Relaxed structures from a DFT study of these cases:
- the B step (close-packed, with a triangular microfacet) on the N-ended (111) surface of TiN (Fm-3m); unreconstructed, one layer high, from the vicinal (332) surface with terraces 13.8 Å wide
- the (332) surface of TiN (Fm-3m); unreconstructed, vicinal to N-ended (111)

They can include metastable forms, forms that only their symmetry keeps from distorting, and reference structures, such as a clean host or a free molecule. Many lattices were held, and may come from another functional.

A slab (41 N and 37 Ti atoms), relaxed in PBEsol:
78
Lattice="2.9776 0 0 0 13.966 0 0 0 30" pbc="T T F"
N 0 11.778 6.231
N 1.489 0.51 6.628
N 0 3.098 7.082
Ti 1.489 12.661 7.114
Ti 0 10.161 7.19
N 1.489 5.687 7.527
Ti 0 1.257 7.566
Ti 1.489 3.813 8.014
N 0 8.312 7.983
N 1.489 10.758 8.35
Ti 0 6.353 8.476
N 0 13.28 8.729
N 1.489 1.883 9.167
Ti 1.489 8.805 9.244
N 0 4.449 9.614
Ti 0 11.42 9.675
Ti 1.489 0.001 10.023
N 1.489 6.96 10.079
Ti 0 2.541 10.467
N 0 9.52 10.581
Ti 1.489 5.108 10.92
N 1.489 12.073 10.989
N 0 0.637 11.368
Ti 0 7.628 11.446
N 1.489 3.178 11.812
Ti 1.489 10.164 11.91
N 0 5.704 12.292
Ti 0 12.72 12.312
Ti 1.489 1.267 12.714
N 1.489 8.251 12.792
Ti 0 3.794 13.165
N 0 10.802 13.239
Ti 1.489 6.333 13.636
N 1.489 13.331 13.658
N 0 1.894 14.081
Ti 0 8.878 14.13
N 1.489 4.435 14.525
Ti 1.489 11.419 14.576
Ti 0 0 15
N 0 6.983 15
Ti 1.489 2.547 15.424
N 1.489 9.531 15.475
Ti 0 5.088 15.87
N 0 12.072 15.919
N 1.489 0.635 16.342
Ti 1.489 7.633 16.364
N 0 3.164 16.761
Ti 0 10.172 16.835
N 1.489 5.715 17.208
Ti 1.489 12.699 17.286
Ti 0 1.246 17.688
N 0 8.262 17.708
Ti 1.489 3.802 18.09
N 1.489 10.788 18.188
Ti 0 6.338 18.554
N 0 13.329 18.632
N 1.489 1.893 19.011
Ti 1.489 8.858 19.08
N 0 4.446 19.419
Ti 0 11.425 19.533
N 1.489 7.006 19.921
Ti 1.489 -0.001 19.977
Ti 0 2.546 20.325
N 0 9.517 20.386
Ti 1.489 5.161 20.756
N 1.489 12.083 20.833
N 0 0.686 21.271
Ti 0 7.613 21.524
N 1.489 3.208 21.65
N 0 5.653 22.017
Ti 1.489 10.153 21.986
Ti 0 12.709 22.434
N 1.489 8.279 22.473
Ti 0 3.805 22.81
Ti 1.489 1.305 22.886
N 0 10.868 22.918
N 1.489 13.456 23.372
N 0 2.188 23.769

A slab (31 N and 27 Ti atoms), relaxed in PBEsol:
58
Lattice="2.9776 0 0 0 13.966 0 0 0 25.5" pbc="T T F"
N 1.489 10.513 6.225
N 0 13.203 6.634
N 1.489 1.817 7.082
Ti 0 11.39 7.112
Ti 1.489 8.895 7.183
N 0 4.408 7.51
Ti 1.489 13.947 7.575
Ti 0 2.539 8.008
N 1.489 7.043 7.961
N 0 9.494 8.348
Ti 1.489 5.083 8.455
N 1.489 12.012 8.74
N 0 0.603 9.176
Ti 0 7.538 9.226
N 1.489 3.167 9.601
Ti 1.489 10.146 9.672
Ti 0 12.687 10.033
N 0 5.685 10.051
Ti 1.489 1.27 10.469
N 1.489 8.253 10.567
Ti 0 3.84 10.9
N 0 10.808 10.995
Ti 1.489 6.361 11.416
N 1.489 13.335 11.38
N 0 1.905 11.814
Ti 0 8.902 11.903
N 1.489 4.429 12.263
Ti 1.489 11.453 12.34
Ti 0 0 12.75
N 0 6.983 12.75
Ti 1.489 2.513 13.16
N 1.489 9.537 13.237
Ti 0 5.064 13.597
N 0 12.06 13.686
N 1.489 0.631 14.12
Ti 1.489 7.605 14.084
N 0 3.158 14.505
Ti 0 10.126 14.6
N 1.489 5.713 14.933
Ti 1.489 12.696 15.031
N 0 8.281 15.449
Ti 0 1.279 15.467
Ti 1.489 3.82 15.828
N 1.489 10.799 15.899
Ti 0 6.428 16.274
N 0 13.363 16.324
N 1.489 1.954 16.76
Ti 1.489 8.883 17.045
N 0 4.472 17.152
N 1.489 6.923 17.539
Ti 0 11.427 17.492
Ti 1.489 0.019 17.925
N 0 9.558 17.99
Ti 1.489 5.071 18.317
Ti 0 2.576 18.388
N 1.489 12.149 18.418
N 0 0.763 18.866
N 1.489 3.453 19.275

A slab (42 N and 36 Ti atoms), relaxed in PBEsol:
78
Lattice="2.9776 0 0 0 13.966 0 0 0 30.4" pbc="T T F"
N 2.233 10.39 5.968
N 0.744 12.965 6.664
Ti 0.744 10.952 6.81
N 2.233 1.668 7.093
N 0.744 4.295 7.533
Ti 2.233 13.715 7.484
Ti 0.744 2.409 7.966
N 2.233 6.904 7.979
Ti 2.233 5.018 8.433
N 0.744 9.533 8.438
Ti 0.744 7.596 8.894
N 2.233 12.015 8.874
N 0.744 0.568 9.232
Ti 2.233 10.138 9.498
N 2.233 3.128 9.64
Ti 0.744 12.683 9.996
N 0.744 5.702 10.069
Ti 2.233 1.267 10.451
N 2.233 8.254 10.52
Ti 0.744 3.809 10.9
N 0.744 10.785 10.988
Ti 2.233 6.353 11.358
N 2.233 13.318 11.404
N 0.744 1.893 11.816
Ti 0.744 8.881 11.856
N 2.233 4.44 12.255
Ti 2.233 11.417 12.329
N 0.744 6.978 12.72
Ti 0.744 13.962 12.747
Ti 2.233 2.533 13.157
N 2.233 9.518 13.195
Ti 0.744 5.075 13.599
N 0.744 12.062 13.652
N 2.233 0.637 14.083
Ti 2.233 7.614 14.065
N 0.744 3.177 14.515
Ti 0.744 10.148 14.528
N 2.233 5.715 14.967
Ti 2.233 12.692 14.979
Ti 0.744 1.274 15.421
N 0.744 8.251 15.433
Ti 2.233 3.818 15.872
N 2.233 10.789 15.885
Ti 0.744 6.352 16.335
N 0.744 13.329 16.317
N 2.233 1.904 16.748
Ti 2.233 8.891 16.801
N 0.744 4.448 17.205
Ti 0.744 11.433 17.243
Ti 2.233 0.004 17.653
N 2.233 6.988 17.68
Ti 0.744 2.548 18.071
N 0.744 9.526 18.145
Ti 2.233 5.085 18.544
N 2.233 12.073 18.584
N 0.744 0.648 18.996
Ti 0.744 7.613 19.042
N 2.233 3.181 19.412
Ti 2.233 10.157 19.5
N 0.744 5.712 19.88
Ti 0.744 12.699 19.949
N 2.233 8.264 20.331
Ti 2.233 1.283 20.404
N 0.744 10.838 20.76
Ti 0.744 3.828 20.902
N 2.233 13.398 21.168
N 0.744 1.951 21.526
Ti 2.233 6.37 21.506
N 2.233 4.433 21.962
Ti 0.744 8.948 21.967
N 0.744 7.062 22.421
Ti 2.233 11.557 22.434
Ti 0.744 0.251 22.916
N 2.233 9.671 22.867
N 0.744 12.298 23.307
Ti 2.233 3.014 23.59
N 2.233 1.001 23.736
N 0.744 3.575 24.432

A slab (32 N and 26 Ti atoms), relaxed in PBEsol:
58
Lattice="2.9776 0 0 0 13.966 0 0 0 25.9" pbc="T T F"
N 0.744 9.108 5.95
N 2.233 11.684 6.675
Ti 2.233 9.67 6.79
N 0.744 0.392 7.092
N 2.233 3.025 7.519
Ti 0.744 12.441 7.49
Ti 2.233 1.141 7.96
N 0.744 5.644 7.962
Ti 0.744 3.756 8.415
N 2.233 8.279 8.435
Ti 2.233 6.336 8.878
N 0.744 10.755 8.892
N 2.233 13.264 9.237
Ti 0.744 8.87 9.504
N 0.744 1.856 9.624
N 2.233 4.438 10.045
Ti 2.233 11.41 10.001
Ti 0.744 13.962 10.448
N 0.744 6.995 10.506
Ti 2.233 2.543 10.88
N 2.233 9.525 10.995
Ti 0.744 5.094 11.337
N 0.744 12.053 11.413
N 2.233 0.625 11.8
Ti 2.233 7.615 11.856
N 0.744 3.17 12.223
Ti 0.744 10.153 12.345
N 2.233 5.711 12.696
Ti 2.233 12.703 12.761
Ti 0.744 1.263 13.139
N 0.744 8.255 13.204
Ti 2.233 3.813 13.555
N 2.233 10.796 13.677
Ti 0.744 6.351 14.044
N 0.744 13.341 14.1
N 2.233 1.913 14.487
Ti 2.233 8.872 14.563
N 0.744 4.441 14.905
Ti 0.744 11.423 15.02
N 2.233 6.971 15.394
Ti 2.233 0.004 15.452
Ti 0.744 2.556 15.899
N 0.744 9.528 15.855
N 2.233 12.11 16.276
Ti 2.233 5.096 16.396
N 0.744 0.702 16.663
N 2.233 3.211 17.008
Ti 0.744 7.63 17.022
N 0.744 5.687 17.465
Ti 2.233 10.21 17.485
N 2.233 8.321 17.938
Ti 0.744 12.825 17.94
Ti 2.233 1.525 18.41
N 0.744 10.941 18.381
N 2.233 13.574 18.808
Ti 0.744 4.296 19.11
N 0.744 2.282 19.225
N 2.233 4.858 19.95
